HfZr5B3N2 (Cm)

This crystal was derived from Zr6C3N2 (C2/m; itself a constructed crystal) by replacing C by B, then replacing 16.7% of the Zr by Hf in an ordered pattern.

How was it computed?
We optimised the atoms and lattice with plane-wave r2SCAN in VASP, keeping the symmetry. For comparison we relaxed it with PBEsol (VASP) and the machine-learned potential PET-OMat-S.

Computing times, on virtual CPUs of a shared Intel Xeon server
Method | k-points | One run
r2SCAN (VASP) | 6×6×6 | 3 min on 4 CPUs
PBEsol (VASP) | 6×6×6 | 2.9 min on 2 CPUs
MS-B86bl (VASP) | 6×6×6 | 3.1 min on 4 CPUs
PET-OMat-S | n/a | under 1 s on 1 CPU
One run is the wall time to compute the 11-atom cell from scratch, at fixed geometry with those k-points, plus any analysis of its bands, orbitals and charges, which differs between methods.

The density of states is a broadened average over interpolated bands, and can be 20% or more from the value at the Fermi level itself.

Where are the atoms?
{"space_group": "Cm (No. 8)", "abc_angstrom": [5.87, 10.091, 5.806], "angles": [90, 109.84, 90], "sites": [["B", "2a", 0.0003, 0, 0.999], ["B", "4b", 0.4986, 0.1644, 0.9988], ["N", "4b", 0.0026, 0.1649, 0.5023], ["Hf", "2a", 0.2303, 0, 0.7495], ["Zr", "2a", 0.7679, 0, 0.2495], ["Zr", "4b", 0.243, 0.1747, 0.2538], ["Zr", "4b", 0.2566, 0.3256, 0.7461]]}

What does the calculation predict?
Property | Method and value
Formation energy (eV/atom) | r2SCAN gives −1.098, PBEsol gives −1.042, PET-OMat-S gives −0.993
Volume per atom (Å³) | r2SCAN gives 14.70, PBEsol gives 14.31, PET-OMat-S gives 14.73
Bulk modulus (GPa) | PET-OMat-S gives 159
Density of states within 0.4 eV of E_F (states/eV per atom) | r2SCAN gives 0.37, PBEsol gives 0.44

It has no band gap in r2SCAN, and the states at the Fermi level are mainly Zr d.

What is known of its stability?
At 0 K, PET-OMat-S finds no imaginary vibration at the zone centre.